Relaxed structures: In0.6875Ga0.3125As/In0.4375Al0.5625As on In0.25Ga0.75As(001)

Each layer is strained to the substrate's lattice, and an alloy is one quasirandom cell.

Bulk In0.4375Al0.5625As, strained in its (001) plane (9 Al, 16 As and 7 In atoms), relaxed in r2SCAN+rVV10:
32
Lattice="8.1459 0 0 0 8.1459 0 0 0 11.8547" pbc="T T T"
Al 4.105 4.102 0.793
In 8.108 4.11 0.797
Al 4.107 8.112 0.801
In 8.111 8.108 0.796
As 2.141 4.183 2.226
As 2.132 8.037 2.249
As 5.995 4.073 2.338
As 6.01 8.145 2.36
In 2.086 2.05 3.731
Al 6.064 2.05 3.735
Al 2.082 6.096 3.727
Al 6.065 6.095 3.731
As 0 6.012 5.051
As 8.04 2.133 5.161
As 4.074 6.109 5.184
As 4.187 2.035 5.295
Al 4.101 4.104 6.619
Al 8.11 4.108 6.608
Al 4.105 8.113 6.619
In 8.108 8.113 6.616
As 2.041 4.075 7.943
As 2.143 0.002 8.035
As 6.095 4.185 8.057
As 5.993 8.04 8.15
In 2.1 2.062 9.605
In 6.052 2.06 9.604
In 2.097 6.087 9.607
Al 6.058 6.09 9.606
As 8.044 6.108 10.996
As 0.004 2.037 11.111
As 4.189 6.097 11.204
As 4.077 2.042 11.319

A superlattice of the two layers (14 Al, 48 As, 6 Ga and 28 In atoms), relaxed in r2SCAN:
96
Lattice="8.1459 0 0 0 8.1459 0 0 0 36.2322" pbc="T T T"
In 4.081 4.091 0.738
In 8.138 4.094 0.685
Ga 4.086 8.132 0.756
In 8.14 8.131 0.751
As 2.146 0.003 2.245
As 2.022 4.072 2.292
As 6.125 4.077 2.304
As 6.005 8.141 2.26
In 2.076 2.036 3.89
In 6.073 2.035 3.89
In 2.081 6.112 3.881
In 6.077 6.111 3.875
As 0.001 2.026 5.447
As 8.14 6.122 5.416
As 4.092 6.013 5.536
As 4.075 2.142 5.566
Ga 4.093 4.096 7.047
In 8.124 4.091 7.03
In 4.094 8.135 7.029
In 8.119 8.13 7.032
As 2.136 4.169 8.506
As 6.008 4.073 8.596
As 2.034 8.054 8.578
As 6.107 0.005 8.667
Ga 6.072 2.043 10.027
In 2.063 2.051 10.019
Ga 2.07 6.104 10.01
Ga 6.082 6.106 10.018
As 8.046 2.067 11.447
As 0.006 6.079 11.357
As 4.163 1.952 11.541
As 4.074 6.189 11.453
In 4.089 4.093 13.005
In 8.127 4.098 13.048
Ga 4.093 8.124 12.973
In 8.133 8.122 12.984
As 2.152 8.143 14.459
As 6 8.128 14.488
As 2.059 4.071 14.601
As 6.084 4.079 14.633
In 2.108 1.994 16.147
In 2.112 6.147 16.146
In 6.041 1.99 16.156
In 6.043 6.146 16.16
As 0.001 6.14 17.641
As 0.003 2.001 17.657
As 4.071 2.012 17.885
As 4.083 6.128 17.87
Al 4.084 4.079 19.223
In 8.125 4.08 19.209
Al 4.085 8.133 19.285
In 8.128 8.134 19.277
As 5.999 4.066 20.746
As 2.136 4.158 20.675
As 2.13 8.058 20.741
As 6.01 0.003 20.81
In 2.084 2.058 22.214
Al 6.064 2.057 22.17
Al 2.08 6.084 22.164
Al 6.066 6.085 22.155
As 8.141 6.007 23.481
As 8.028 2.133 23.61
As 4.078 6.103 23.611
As 4.2 2.036 23.742
Al 4.102 4.105 25.05
Al 8.106 4.109 25.039
Al 4.107 8.107 25.051
In 8.103 8.106 25.051
As 2.039 4.076 26.361
As 2.142 0 26.466
As 6.094 4.188 26.479
As 5.991 8.037 26.586
In 2.101 2.07 28.028
In 6.056 2.069 28.024
In 2.097 6.078 28.031
Al 6.061 6.081 28.027
As 8.042 6.086 29.413
As 0.004 2.058 29.535
As 4.194 6.08 29.616
As 4.081 2.058 29.736
Al 4.11 8.109 31.029
In 8.104 8.105 31.033
Al 4.108 4.106 31.088
In 8.101 4.114 31.104
As 2.136 8.022 32.45
As 2.145 4.195 32.525
As 6.003 8.141 32.583
As 5.986 4.077 32.659
In 2.091 2.007 33.946
Al 6.057 2.007 33.999
Al 2.089 6.141 33.991
Al 6.062 6.139 34.008
As 0.008 6.134 35.295
As 8.062 2.019 35.366
As 4.16 1.936 35.525
As 4.07 6.214 35.453
